Relaxed structures from a DFT study of N2 adsorbed on Rh(211)

They can include metastable forms and reference structures, such as a clean host or a free molecule. Learned potentials proposed many of the starting structures, and made any amorphous part.

A slab (N2Rh72), relaxed in rev-vdW-DF2 with the first 36 atoms held:
74
Lattice="10.4379 0 0 -2.0876 10.227 0 0 0 25" pbc="T T F"
Rh 9.394 0.852 6
Rh 7.307 2.557 6
Rh 5.219 4.261 6
Rh 3.131 5.966 6
Rh 1.044 7.67 6
Rh -1.044 9.375 6
Rh 3.479 0 6.778
Rh 1.392 1.704 6.778
Rh -0.696 3.409 6.778
Rh 7.654 5.114 6.778
Rh 5.567 6.818 6.778
Rh 3.479 8.523 6.778
Rh 5.915 0.852 7.556
Rh 3.827 2.557 7.556
Rh 1.74 4.261 7.556
Rh -0.348 5.966 7.556
Rh 8.002 7.67 7.556
Rh 5.915 9.375 7.556
Rh 0 0 8.334
Rh 8.35 1.704 8.334
Rh 6.263 3.409 8.334
Rh 4.175 5.114 8.334
Rh 2.088 6.818 8.334
Rh 0 8.523 8.334
Rh 2.436 0.852 9.112
Rh 0.348 2.557 9.112
Rh 8.698 4.261 9.112
Rh 6.611 5.966 9.112
Rh 4.523 7.67 9.112
Rh 2.436 9.375 9.112
Rh 6.959 0 9.89
Rh 4.871 1.704 9.89
Rh 2.783 3.409 9.89
Rh 0.696 5.114 9.89
Rh -1.392 6.818 9.89
Rh 6.959 8.523 9.89
Rh 9.383 0.839 10.656
Rh 7.296 2.543 10.656
Rh 5.207 4.247 10.654
Rh 3.119 5.949 10.66
Rh 1.03 7.655 10.661
Rh -1.056 9.36 10.654
Rh 1.369 1.684 11.397
Rh 9.724 3.387 11.399
Rh 7.639 5.088 11.397
Rh 5.55 6.794 11.394
Rh 3.462 8.501 11.391
Rh 1.372 10.205 11.394
Rh 5.915 0.85 12.175
Rh 3.819 2.561 12.181
Rh 1.725 4.267 12.197
Rh -0.338 5.951 12.2
Rh 8.009 7.662 12.181
Rh 5.913 9.374 12.175
Rh 8.35 1.703 13.044
Rh 6.258 3.407 13.037
Rh 4.173 5.116 13.036
Rh 2.093 6.824 13.032
Rh 0.003 8.52 13.037
Rh 8.349 10.222 13.037
Rh 2.428 0.836 13.691
Rh 0.343 2.534 13.695
Rh 8.677 4.251 13.695
Rh 6.597 5.955 13.691
Rh 4.516 7.664 13.691
Rh 2.431 9.366 13.691
Rh 4.838 1.658 14.409
Rh 2.765 3.346 14.41
Rh 8.989 6.787 14.411
Rh 6.92 8.481 14.409
Rh 4.835 10.183 14.417
Rh 0.674 5.088 14.496
N 0.751 5.148 16.429
N 0.808 5.2 17.545

A slab (N2Rh72), relaxed in rev-vdW-DF2 with the first 36 atoms held:
74
Lattice="10.4379 0 0 -2.0876 10.227 0 0 0 25" pbc="T T F"
Rh 9.394 0.852 6
Rh 7.307 2.557 6
Rh 5.219 4.261 6
Rh 3.131 5.966 6
Rh 1.044 7.67 6
Rh -1.044 9.375 6
Rh 3.479 0 6.778
Rh 1.392 1.704 6.778
Rh -0.696 3.409 6.778
Rh 7.654 5.114 6.778
Rh 5.567 6.818 6.778
Rh 3.479 8.523 6.778
Rh 5.915 0.852 7.556
Rh 3.827 2.557 7.556
Rh 1.74 4.261 7.556
Rh -0.348 5.966 7.556
Rh 8.002 7.67 7.556
Rh 5.915 9.375 7.556
Rh 0 0 8.334
Rh 8.35 1.704 8.334
Rh 6.263 3.409 8.334
Rh 4.175 5.114 8.334
Rh 2.088 6.818 8.334
Rh 0 8.523 8.334
Rh 2.436 0.852 9.112
Rh 0.348 2.557 9.112
Rh 8.698 4.261 9.112
Rh 6.611 5.966 9.112
Rh 4.523 7.67 9.112
Rh 2.436 9.375 9.112
Rh 6.959 0 9.89
Rh 4.871 1.704 9.89
Rh 2.783 3.409 9.89
Rh 0.696 5.114 9.89
Rh -1.392 6.818 9.89
Rh 6.959 8.523 9.89
Rh 9.382 0.838 10.654
Rh 7.295 2.544 10.656
Rh 5.209 4.247 10.656
Rh 3.12 5.951 10.654
Rh 1.031 7.654 10.66
Rh -1.057 9.359 10.66
Rh 1.372 1.683 11.394
Rh 9.72 3.389 11.397
Rh 7.636 5.091 11.399
Rh 5.552 6.792 11.397
Rh 3.462 8.498 11.394
Rh 1.375 10.206 11.391
Rh 5.912 0.852 12.175
Rh 3.827 2.554 12.175
Rh 1.731 4.266 12.181
Rh -0.363 5.972 12.198
Rh 8.011 7.657 12.198
Rh 5.921 9.367 12.181
Rh 8.349 1.7 13.038
Rh 6.262 3.408 13.044
Rh 4.171 5.112 13.038
Rh 2.085 6.82 13.037
Rh 0.005 8.528 13.032
Rh -2.085 10.225 13.037
Rh 2.431 0.843 13.691
Rh 0.34 2.541 13.691
Rh 8.693 4.239 13.695
Rh 6.59 5.956 13.695
Rh 4.509 7.66 13.691
Rh 2.428 9.369 13.691
Rh 4.835 1.661 14.417
Rh 2.75 3.363 14.409
Rh 0.677 5.051 14.41
Rh 6.901 8.492 14.41
Rh 4.833 10.185 14.409
Rh 9.026 6.793 14.496
N -1.347 6.873 16.428
N -1.296 6.936 17.544

A slab (N2Rh72), relaxed in rev-vdW-DF2 with the first 36 atoms held:
74
Lattice="10.4379 0 0 -2.0876 10.227 0 0 0 25" pbc="T T F"
Rh 9.394 0.852 6
Rh 7.307 2.557 6
Rh 5.219 4.261 6
Rh 3.131 5.966 6
Rh 1.044 7.67 6
Rh -1.044 9.375 6
Rh 3.479 0 6.778
Rh 1.392 1.704 6.778
Rh -0.696 3.409 6.778
Rh 7.654 5.114 6.778
Rh 5.567 6.818 6.778
Rh 3.479 8.523 6.778
Rh 5.915 0.852 7.556
Rh 3.827 2.557 7.556
Rh 1.74 4.261 7.556
Rh -0.348 5.966 7.556
Rh 8.002 7.67 7.556
Rh 5.915 9.375 7.556
Rh 0 0 8.334
Rh 8.35 1.704 8.334
Rh 6.263 3.409 8.334
Rh 4.175 5.114 8.334
Rh 2.088 6.818 8.334
Rh 0 8.523 8.334
Rh 2.436 0.852 9.112
Rh 0.348 2.557 9.112
Rh 8.698 4.261 9.112
Rh 6.611 5.966 9.112
Rh 4.523 7.67 9.112
Rh 2.436 9.375 9.112
Rh 6.959 0 9.89
Rh 4.871 1.704 9.89
Rh 2.783 3.409 9.89
Rh 0.696 5.114 9.89
Rh -1.392 6.818 9.89
Rh 6.959 8.523 9.89
Rh 9.385 0.838 10.654
Rh 7.295 2.547 10.655
Rh 5.21 4.251 10.655
Rh 3.124 5.952 10.655
Rh 1.032 7.658 10.654
Rh -1.05 9.367 10.651
Rh 1.372 1.68 11.393
Rh 9.719 3.387 11.394
Rh 7.623 5.098 11.421
Rh 5.558 6.784 11.422
Rh 3.463 8.496 11.394
Rh 1.372 10.202 11.393
Rh 5.912 0.85 12.175
Rh 3.823 2.551 12.176
Rh 1.738 4.257 12.175
Rh -0.354 5.964 12.17
Rh 7.99 7.655 12.185
Rh 5.914 9.368 12.17
Rh 8.353 1.701 13.037
Rh 6.261 3.385 13.016
Rh 4.152 5.107 13.016
Rh 2.083 6.82 13.038
Rh -0.005 8.52 13.039
Rh 8.348 10.222 13.039
Rh 2.423 0.836 13.693
Rh 0.341 2.546 13.691
Rh 8.709 4.245 13.689
Rh 4.504 7.677 13.689
Rh 2.427 9.366 13.691
Rh 6.581 5.929 13.87
Rh 4.829 1.657 14.412
Rh 2.745 3.359 14.412
Rh 0.671 5.071 14.411
Rh -1.387 6.792 14.41
Rh 6.932 8.523 14.41
Rh 4.834 10.194 14.411
N 6.191 5.45 15.703
N 5.948 5.154 16.752

A slab (N2Rh72), relaxed in rev-vdW-DF2 with the first 36 atoms held:
74
Lattice="10.4379 0 0 -2.0876 10.227 0 0 0 25" pbc="T T F"
Rh 9.394 0.852 6
Rh 7.307 2.557 6
Rh 5.219 4.261 6
Rh 3.131 5.966 6
Rh 1.044 7.67 6
Rh -1.044 9.375 6
Rh 3.479 0 6.778
Rh 1.392 1.704 6.778
Rh -0.696 3.409 6.778
Rh 7.654 5.114 6.778
Rh 5.567 6.818 6.778
Rh 3.479 8.523 6.778
Rh 5.915 0.852 7.556
Rh 3.827 2.557 7.556
Rh 1.74 4.261 7.556
Rh -0.348 5.966 7.556
Rh 8.002 7.67 7.556
Rh 5.915 9.375 7.556
Rh 0 0 8.334
Rh 8.35 1.704 8.334
Rh 6.263 3.409 8.334
Rh 4.175 5.114 8.334
Rh 2.088 6.818 8.334
Rh 0 8.523 8.334
Rh 2.436 0.852 9.112
Rh 0.348 2.557 9.112
Rh 8.698 4.261 9.112
Rh 6.611 5.966 9.112
Rh 4.523 7.67 9.112
Rh 2.436 9.375 9.112
Rh 6.959 0 9.89
Rh 4.871 1.704 9.89
Rh 2.783 3.409 9.89
Rh 0.696 5.114 9.89
Rh -1.392 6.818 9.89
Rh 6.959 8.523 9.89
Rh 9.381 0.837 10.66
Rh 7.295 2.542 10.654
Rh 5.207 4.248 10.656
Rh 3.121 5.952 10.656
Rh 1.032 7.656 10.654
Rh -1.056 9.358 10.66
Rh 1.375 1.684 11.391
Rh 9.722 3.387 11.394
Rh 7.632 5.093 11.397
Rh 5.549 6.796 11.399
Rh 3.464 8.497 11.397
Rh 1.375 10.203 11.394
Rh 5.921 0.845 12.181
Rh 3.825 2.556 12.175
Rh 1.74 4.259 12.175
Rh -0.356 5.971 12.181
Rh 7.987 7.676 12.198
Rh 5.924 9.361 12.198
Rh 0.005 0.006 13.031
Rh 8.354 1.702 13.036
Rh 6.262 3.405 13.037
Rh 4.175 5.113 13.044
Rh 2.083 6.816 13.037
Rh -0.003 8.525 13.036
Rh 2.428 0.847 13.691
Rh 0.344 2.548 13.691
Rh 8.691 4.246 13.691
Rh 6.606 5.944 13.695
Rh 4.503 7.661 13.695
Rh 2.422 9.365 13.691
Rh 4.833 1.663 14.409
Rh 2.748 3.365 14.417
Rh 0.663 5.068 14.409
Rh 9.028 6.756 14.41
Rh 4.814 10.197 14.41
Rh 6.94 8.499 14.495
N 7.013 8.592 16.427
N 7.071 8.665 17.542

A slab (N2Rh72), relaxed in rev-vdW-DF2 with the first 36 atoms held:
74
Lattice="10.4379 0 0 -2.0876 10.227 0 0 0 25" pbc="T T F"
Rh 9.394 0.852 6
Rh 7.307 2.557 6
Rh 5.219 4.261 6
Rh 3.131 5.966 6
Rh 1.044 7.67 6
Rh -1.044 9.375 6
Rh 3.479 0 6.778
Rh 1.392 1.704 6.778
Rh -0.696 3.409 6.778
Rh 7.654 5.114 6.778
Rh 5.567 6.818 6.778
Rh 3.479 8.523 6.778
Rh 5.915 0.852 7.556
Rh 3.827 2.557 7.556
Rh 1.74 4.261 7.556
Rh -0.348 5.966 7.556
Rh 8.002 7.67 7.556
Rh 5.915 9.375 7.556
Rh 0 0 8.334
Rh 8.35 1.704 8.334
Rh 6.263 3.409 8.334
Rh 4.175 5.114 8.334
Rh 2.088 6.818 8.334
Rh 0 8.523 8.334
Rh 2.436 0.852 9.112
Rh 0.348 2.557 9.112
Rh 8.698 4.261 9.112
Rh 6.611 5.966 9.112
Rh 4.523 7.67 9.112
Rh 2.436 9.375 9.112
Rh 6.959 0 9.89
Rh 4.871 1.704 9.89
Rh 2.783 3.409 9.89
Rh 0.696 5.114 9.89
Rh -1.392 6.818 9.89
Rh 6.959 8.523 9.89
Rh 9.38 0.838 10.654
Rh 7.294 2.542 10.655
Rh 5.209 4.249 10.656
Rh 3.119 5.952 10.655
Rh 1.031 7.654 10.659
Rh -1.055 9.36 10.655
Rh 1.371 1.682 11.393
Rh 9.721 3.389 11.394
Rh 7.635 5.092 11.401
Rh 5.551 6.795 11.401
Rh 3.461 8.498 11.394
Rh 1.374 10.206 11.392
Rh 5.911 0.849 12.176
Rh 3.825 2.559 12.176
Rh 1.735 4.264 12.176
Rh -0.373 5.974 12.195
Rh 8.007 7.669 12.199
Rh 5.921 9.368 12.192
Rh 0 0.002 13.022
Rh 8.348 1.698 13.037
Rh 6.259 3.41 13.042
Rh 4.174 5.114 13.039
Rh 2.084 6.819 13.04
Rh 0 8.531 13.03
Rh 2.43 0.848 13.691
Rh 0.341 2.542 13.689
Rh 8.686 4.224 13.687
Rh 6.603 5.951 13.7
Rh 4.5 7.662 13.689
Rh 2.42 9.367 13.69
Rh 4.835 1.663 14.414
Rh 2.744 3.366 14.413
Rh 0.673 5.051 14.409
Rh 6.88 8.526 14.449
Rh 4.811 10.201 14.413
Rh -1.334 6.752 14.505
N 8.455 7.577 16.182
N 7.627 8.329 16.457
